Relaxed structures: Fm-3m KBr(100) on P63/mmc WSe2(0001)

5 cells of KBr(100) on 12 of WSe2(0001), with [001] along [11-20]; the film is strained by +4.8% and +0.8% in the plane and −0.4% along its normal. The learned potential PET-MAD placed the film on the substrate, for up to three pairs of terminations. DFT then relaxed up to 6 Å on each side of the interface, with the rest of the substrate held and the rest of the film rigid, and the same atoms of each slab alone.

The interface (30 Br, 30 K, 96 Se and 48 W atoms), relaxed in r2SCAN+rVV10:
204
Lattice="6.5986 0 0 -3.2993 17.1438 0 0 0 56" pbc="T T F"
Se 1.656 0.946 6.558
Se 4.955 0.946 6.558
Se 0.006 3.803 6.558
Se 3.306 3.803 6.558
Se 1.656 6.66 6.558
Se 4.955 6.66 6.558
Se 0.006 9.517 6.558
Se 3.306 9.517 6.558
Se -1.643 12.375 6.558
Se 1.656 12.375 6.558
Se 0.006 15.232 6.558
Se 3.306 15.232 6.558
W 0.004 1.898 8.221
W 3.303 1.898 8.221
W 1.653 4.755 8.221
W 4.953 4.755 8.221
W 0.004 7.613 8.221
W 3.303 7.613 8.221
W -1.646 10.47 8.221
W 1.653 10.47 8.221
W 0.004 13.327 8.221
W 3.303 13.327 8.221
W -1.646 16.185 8.221
W 1.653 16.185 8.221
Se 1.653 0.945 9.882
Se 4.953 0.945 9.882
Se 0.004 3.802 9.882
Se 3.303 3.802 9.882
Se 1.653 6.66 9.882
Se 4.953 6.66 9.882
Se 0.004 9.517 9.882
Se 3.303 9.517 9.882
Se -1.646 12.374 9.882
Se 1.654 12.374 9.882
Se 0.004 15.232 9.882
Se 3.303 15.232 9.882
Se 0 1.905 13.198
Se 3.299 1.905 13.198
Se 1.65 4.762 13.198
Se 4.949 4.762 13.198
Se 0 7.619 13.198
Se 3.299 7.619 13.198
Se -1.65 10.477 13.198
Se 1.65 10.477 13.198
Se 0 13.334 13.198
Se 3.299 13.334 13.198
Se -1.65 16.191 13.198
Se 1.65 16.191 13.198
W 1.65 0.952 14.864
W 4.949 0.952 14.864
W 0 3.81 14.864
W 3.299 3.81 14.864
W 1.65 6.667 14.864
W 4.949 6.667 14.864
W 0 9.524 14.864
W 3.299 9.524 14.864
W -1.65 12.382 14.864
W 1.65 12.382 14.864
W 0 15.239 14.864
W 3.299 15.239 14.864
Se 0 1.905 16.53
Se 3.299 1.905 16.53
Se 1.65 4.762 16.53
Se 4.949 4.762 16.53
Se 0 7.619 16.53
Se 3.299 7.619 16.53
Se -1.65 10.477 16.53
Se 1.65 10.477 16.53
Se 0 13.334 16.53
Se 3.299 13.334 16.53
Se -1.65 16.191 16.53
Se 1.65 16.191 16.53
Se 1.65 0.952 19.739
Se 4.949 0.952 19.739
Se 0 3.81 19.739
Se 3.299 3.81 19.739
Se 1.65 6.667 19.739
Se 4.949 6.667 19.739
Se 0 9.524 19.739
Se 3.299 9.524 19.739
Se -1.65 12.382 19.739
Se 1.65 12.382 19.739
Se 0 15.239 19.739
Se 3.299 15.239 19.739
W 0 1.905 21.406
W 3.299 1.905 21.406
W 1.65 4.762 21.406
W 4.949 4.762 21.406
W 0 7.619 21.406
W 3.299 7.619 21.406
W -1.65 10.477 21.406
W 1.65 10.477 21.406
W 0 13.334 21.406
W 3.299 13.334 21.406
W -1.65 16.191 21.406
W 1.65 16.191 21.406
Se 1.65 0.952 23.072
Se 4.949 0.952 23.072
Se 0 3.81 23.072
Se 3.299 3.81 23.072
Se 1.65 6.667 23.072
Se 4.949 6.667 23.072
Se 0 9.524 23.072
Se 3.299 9.524 23.072
Se -1.65 12.382 23.072
Se 1.65 12.382 23.072
Se 0 15.239 23.072
Se 3.299 15.239 23.072
Se -0.004 13.334 26.336
Se 3.284 13.333 26.335
Se -1.659 16.201 26.324
Se 1.64 16.207 26.34
Se -0.013 1.923 26.353
Se 3.293 1.923 26.353
Se 1.64 4.775 26.376
Se 4.939 4.775 26.378
Se -0.008 7.619 26.382
Se 3.287 7.619 26.382
Se -1.659 10.467 26.355
Se 1.64 10.474 26.368
W 1.64 0.954 28.004
W 4.939 0.962 28.018
W -0.008 3.814 28.037
W 3.288 3.814 28.037
W 4.939 6.676 28.049
W -0.013 9.531 28.037
W 3.293 9.531 28.037
W -1.659 12.389 27.998
W 1.64 12.392 28.019
W -0.015 15.244 27.995
W 3.295 15.244 27.994
W 1.64 6.671 28.055
Se -0.002 1.895 29.688
Se 3.281 1.895 29.688
Se 1.639 4.757 29.71
Se 4.939 4.761 29.707
Se -0.009 7.633 29.719
Se 3.289 7.633 29.719
Se -1.66 10.505 29.687
Se 1.64 10.497 29.696
Se -0.018 13.349 29.67
Se 3.298 13.349 29.67
Se -1.66 16.191 29.658
Se 1.64 16.188 29.664
K 1.645 2.744 33.121
Br 4.945 2.742 33.109
Br 1.646 6.183 33.139
K 4.946 6.169 33.124
K -1.653 12.998 33.13
Br 1.646 13 33.123
Br -1.652 9.537 33.168
K 1.647 9.561 33.175
Br -1.653 16.468 33.209
K 1.646 16.453 33.207
Br 1.645 2.736 36.366
K 4.945 2.739 36.381
K 1.647 6.154 36.391
Br 4.946 6.153 36.37
K -1.653 9.578 36.406
Br 1.647 9.587 36.392
Br -1.654 13.009 36.367
K 1.646 13.009 36.386
K -1.653 16.445 36.422
Br 1.646 16.445 36.406
K 1.646 2.728 39.644
Br 4.945 2.728 39.644
Br 1.646 6.157 39.644
K 4.945 6.157 39.644
Br -1.653 9.586 39.644
K 1.646 9.586 39.644
K -1.653 13.014 39.644
Br 1.646 13.014 39.644
Br -1.653 16.443 39.644
K 1.646 16.443 39.644
Br 1.646 2.728 42.903
K 4.945 2.728 42.903
K 1.646 6.157 42.903
Br 4.945 6.157 42.903
K -1.653 9.586 42.903
Br 1.646 9.586 42.903
Br -1.653 13.014 42.903
K 1.646 13.014 42.903
K -1.653 16.443 42.903
Br 1.646 16.443 42.903
K 1.658 2.736 46.173
Br 4.941 2.725 46.16
Br 1.642 6.154 46.16
K 4.957 6.165 46.173
Br -1.658 9.582 46.16
K 1.658 9.594 46.173
K -1.642 13.022 46.173
Br 1.642 13.011 46.16
Br -1.658 16.44 46.16
K 1.658 16.451 46.173
Br 1.647 2.725 49.43
K 4.947 2.727 49.407
K 1.647 6.156 49.407
Br 4.946 6.154 49.43
K -1.652 9.585 49.407
Br 1.647 9.582 49.43
Br -1.653 13.011 49.43
K 1.647 13.014 49.407
K -1.652 16.442 49.407
Br 1.647 16.44 49.43

The strained slab of Fm-3m KBr(100) alone (30 Br and 30 K atoms), relaxed in r2SCAN+rVV10:
60
Lattice="6.5986 0 0 -3.2993 17.1438 0 0 0 30.24" pbc="T T F"
K 1.666 2.735 6.999
Br 4.964 2.737 6.965
Br 1.661 6.164 6.964
K 4.958 6.16 6.997
Br -1.646 9.597 6.959
K 1.65 9.594 6.995
K -1.639 13.026 6.991
Br 1.657 13.029 6.965
K 1.659 16.449 6.993
Br -1.643 16.452 6.961
Br 1.654 2.737 10.237
K 4.958 2.733 10.22
K 1.646 6.174 10.219
Br 4.947 6.168 10.24
K -1.648 9.597 10.212
Br 1.654 9.588 10.238
Br -1.644 13.024 10.235
K 1.658 13.021 10.22
Br 1.649 16.448 10.237
K -1.65 16.456 10.215
K 1.646 2.729 13.495
Br 4.945 2.729 13.495
Br 1.646 6.157 13.495
K 4.945 6.157 13.495
Br -1.654 9.586 13.495
K 1.646 9.586 13.495
K -1.654 13.015 13.495
Br 1.646 13.015 13.495
Br -1.654 16.444 13.495
K 1.646 16.444 13.495
Br 1.646 2.729 16.755
K 4.945 2.729 16.755
K 1.646 6.157 16.755
Br 4.945 6.157 16.755
K -1.654 9.586 16.755
Br 1.646 9.586 16.755
Br -1.654 13.015 16.755
K 1.646 13.015 16.755
K -1.654 16.444 16.755
Br 1.646 16.444 16.755
K 1.658 2.737 20.024
Br 4.941 2.725 20.011
Br 1.642 6.154 20.011
K 4.957 6.165 20.024
Br -1.658 9.583 20.011
K 1.658 9.594 20.024
K -1.642 13.023 20.024
Br 1.641 13.011 20.011
Br -1.658 16.44 20.011
K 1.658 16.452 20.024
Br 1.647 2.725 23.281
K 4.946 2.728 23.258
K 1.647 6.157 23.258
Br 4.946 6.154 23.281
K -1.652 9.585 23.258
Br 1.647 9.583 23.281
Br -1.653 13.012 23.281
K 1.647 13.014 23.258
K -1.652 16.443 23.258
Br 1.647 16.44 23.281
